Relaxed surfaces of CuAu2 (I4/mmm)

Miller indices refer to the conventional cell with roughly a = 2.9 Å, c = 11.6 Å. A slab's termination, or an adsorbate's site, needn't be the most stable one. Unless it was free, the lattice is the bulk crystal's, which may come from another functional.

A (001) slab (6 Au and 3 Cu atoms), relaxed in r2SCAN:
9
Lattice="2.8528 0 0 0 2.8528 0 0 0 29.2404" pbc="T T F"
Au 0 0 7.116
Cu 1.426 1.426 8.851
Au 0 0 10.639
Au 1.426 1.426 12.848
Cu 0 0 14.62
Au 1.426 1.426 16.392
Au 0 0 18.601
Cu 1.426 1.426 20.39
Au 0 0 22.124

A (103) slab (14 Au and 7 Cu atoms), relaxed in r2SCAN:
21
Lattice="2.8528 0 0 -1.4264 7.1587 0 0 0 28.1113" pbc="T T F"
Au 0 6.181 7.141
Au 0 1.607 7.16
Cu 1.426 3.866 7.265
Cu 1.426 2.183 9.37
Au 0 4.459 9.438
Au 1.426 7.084 9.61
Au 0 2.593 11.623
Cu 1.426 0.34 11.814
Au 1.426 5.23 11.861
Au 0 0.928 13.998
Au 1.426 3.496 14.114
Cu 0 5.791 14.056
Cu 0 4.084 16.297
Au 1.426 6.352 16.25
Au 1.426 1.83 16.489
Au 1.426 4.498 18.502
Cu 0 2.241 18.742
Au 0 7.123 18.673
Cu 0 0.558 20.847
Au 1.426 2.817 20.951
Au 0 5.401 20.97

A (105) slab (18 Au and 9 Cu atoms), relaxed in r2SCAN:
27
Lattice="2.8528 0 0 -1.4264 9.1542 0 0 0 29.4991" pbc="T T F"
Au 0.005 2.792 7.285
Cu 1.431 4.928 7.66
Au 0.004 7.069 8.084
Au 0.005 0.308 8.738
Cu 1.431 2.461 9.458
Au 0.003 4.754 9.926
Au 1.429 7.276 10.69
Cu 1.43 0.335 11.099
Au 0.004 2.521 11.701
Au 1.427 5.011 12.493
Cu 0 7.23 12.939
Au 0 0.277 13.427
Au 1.427 2.752 14.292
Cu 0 4.973 14.75
Au 1.426 7.194 15.208
Au 1.426 0.515 16.073
Cu 0 2.716 16.56
Au 1.425 4.935 17.006
Au -0.004 7.425 17.798
Cu -0.003 0.457 18.4
Au 1.424 2.671 18.809
Au -0.003 5.193 19.573
Cu 1.422 7.485 20.041
Au 1.422 0.484 20.761
Au -0.004 2.877 21.415
Cu 1.422 5.018 21.839
Au -0.005 7.155 22.214

A (107) slab (20 Au and 10 Cu atoms), relaxed in r2SCAN:
30
Lattice="2.8528 0 0 -1.4264 11.5165 0 0 0 28.6642" pbc="T T F"
Au 0 2.158 7.332
Cu 1.426 4.204 8.067
Au 1.426 11.088 8.57
Au 0 6.276 8.769
Cu 1.426 1.638 9.46
Au 1.426 8.551 9.759
Au 0 3.767 10.301
Cu 0 10.606 10.761
Au 1.426 6.133 11.385
Au 0 1.241 11.667
Cu 0 8.264 12.091
Au 1.426 3.594 12.843
Au 1.426 10.321 13.032
Cu 0 5.722 13.594
Au 1.426 1.127 14.297
Au 1.426 7.839 14.367
Cu 0 3.244 15.071
Au 0 10.162 15.633
Au 1.426 5.372 15.821
Cu 0 0.702 16.573
Au 0 7.725 16.997
Au 1.426 2.833 17.279
Cu 1.426 9.877 17.903
Au 0 5.199 18.363
Au 1.426 0.415 18.905
Cu 1.426 7.328 19.204
Au 0 2.69 19.895
Au 0 9.395 20.094
Cu 1.426 4.762 20.597
Au 0 6.808 21.332
